Relaxed crystal structures

BaIn2O4 (P21/c), relaxed in r2SCANh:
{"group": "P2_1/c", "cell": {"a": 10.396, "b": 5.829, "c": 14.436, "beta": 110.11}, "sites": [["Ba", "4e", 0.0795, 0.2432, 0.438], ["Ba", "4e", 0.2466, 0.7431, 0.3093], ["In", "4e", 0.0822, 0.2426, 0.1863], ["In", "4e", 0.273, 0.7502, 0.5703], ["In", "4e", 0.3782, 0.2462, 0.6931], ["In", "4e", 0.4445, 0.2463, 0.4465], ["O", "4e", 0.0091, 0.0152, 0.2671], ["O", "4e", 0.0916, 0.695, 0.4463], ["O", "4e", 0.188, 0.0422, 0.6149], ["O", "4e", 0.2158, 0.5072, 0.6543], ["O", "4e", 0.2838, 0.2036, 0.8168], ["O", "4e", 0.3673, 0.5754, 0.9808], ["O", "4e", 0.419, 0.0522, 0.065], ["O", "4e", 0.4608, 0.5951, 0.1924]]}

Ba2InTaO6 (Fm-3m), relaxed in r2SCANh:
{"group": "Fm-3m", "cell": {"a": 8.285}, "sites": [["Ba", "8c", 0.25, 0.25, 0.25], ["In", "4a", 0, 0, 0], ["Ta", "4b", 0.5, 0.5, 0.5], ["O", "24e", 0.2604, 0, 0]]}

BaIn2Te4 (Cccm), relaxed in r2SCANh:
{"group": "Cccm", "cell": {"a": 7.217, "b": 12.231, "c": 12.31}, "sites": [["Ba", "4a", 0, 0, 0.25], ["In", "8l", 0.0016, 0.2623, 0], ["Te", "8k", 0.25, 0.25, 0.1758], ["Te", "8l", 0.7687, 0.075, 0]]}

LiBa2InO4 (I-4), relaxed in r2SCANh:
{"group": "I-4", "cell": {"a": 5.974, "c": 7.49}, "sites": [["Ba", "2b", 0, 0, 0.5], ["Ba", "2d", 0, 0.5, 0.75], ["In", "2a", 0, 0, 0], ["Li", "2c", 0, 0.5, 0.25], ["O", "8g", 0.1783, 0.2462, 0.1319]]}

BaInReO6 (P-6c2), relaxed in r2SCANh:
{"group": "P-6c2", "cell": {"a": 5.45, "c": 11.084}, "sites": [["Ba", "2b", 0, 0, 0.25], ["In", "2c", "1/3", "2/3", 0], ["Re", "2e", "2/3", "1/3", 0], ["O", "12l", 0.4093, 0.0365, 0.0983]]}

BaInReO6 (P-31c), relaxed in r2SCANh:
{"group": "P-31c", "cell": {"a": 5.462, "c": 11.021}, "sites": [["Ba", "2b", 0, 0, 0], ["In", "2c", "1/3", "2/3", 0.25], ["Re", "2d", "2/3", "1/3", 0.25], ["O", "12i", 0.4109, 0.0367, 0.3489]]}

BaIn2O4 (P63/mmc), relaxed in r2SCANh:
{"group": "P6_3/mmc", "cell": {"a": 3.778, "c": 19.049}, "sites": [["Ba", "2b", 0, 0, 0.25], ["In", "4f", "1/3", "2/3", 0.0684], ["O", "4f", "1/3", "2/3", 0.1717], ["O", "4f", "1/3", "2/3", -0.0455]]}

Ba2In2O5 (I422), relaxed in r2SCANh:
{"group": "I422", "cell": {"a": 5.922, "c": 8.672}, "sites": [["Ba", "4c", 0, 0.5, 0], ["In", "4e", 0, 0, 0.2301], ["O", "2a", 0, 0, 0], ["O", "8j", 0.2096, 0.7096, 0.25]]}

BaInGaO4 (I-4), relaxed in r2SCANh:
{"group": "I-4", "cell": {"a": 5.818, "c": 7.138}, "sites": [["Ba", "2b", 0, 0, 0.5], ["Ga", "2a", 0, 0, 0], ["In", "2c", 0, 0.5, 0.25], ["O", "8g", 0.1565, 0.2179, 0.1385]]}

NaBaInTeO6 (P-6c2), relaxed in r2SCAN:
{"group": "P-6c2", "cell": {"a": 5.484, "c": 11.229}, "sites": [["Ba", "2b", 0, 0, 0.25], ["In", "2c", "1/3", "2/3", 0], ["Na", "2d", "1/3", "2/3", 0.25], ["Te", "2e", "2/3", "1/3", 0], ["O", "12l", 0.4005, 0.0272, 0.1027]]}

KBaZnInO4 (I-4), relaxed in r2SCANh:
{"group": "I-4", "cell": {"a": 5.945, "c": 7.477}, "sites": [["Ba", "2b", 0, 0, 0.5], ["K", "2d", 0, 0.5, 0.75], ["Zn", "2a", 0, 0, 0], ["In", "2c", 0, 0.5, 0.25], ["O", "8g", 0.1677, 0.2458, 0.1204]]}

Ba2InPaO6 (I4/m), relaxed in r2SCANh:
{"group": "I4/m", "cell": {"a": 6.054, "c": 8.665}, "sites": [["Ba", "4d", 0, 0.5, 0.25], ["In", "2a", 0, 0, 0], ["Pa", "2b", 0, 0, 0.5], ["O", "4e", 0, 0, 0.2504], ["O", "8h", 0.2098, 0.2912, 0]]}

NaBaZnInO4 (I-4), relaxed in r2SCANh:
{"group": "I-4", "cell": {"a": 5.75, "c": 7.448}, "sites": [["Ba", "2b", 0, 0, 0.5], ["Na", "2d", 0, 0.5, 0.75], ["Zn", "2a", 0, 0, 0], ["In", "2c", 0, 0.5, 0.25], ["O", "8g", 0.1838, 0.2261, 0.1408]]}
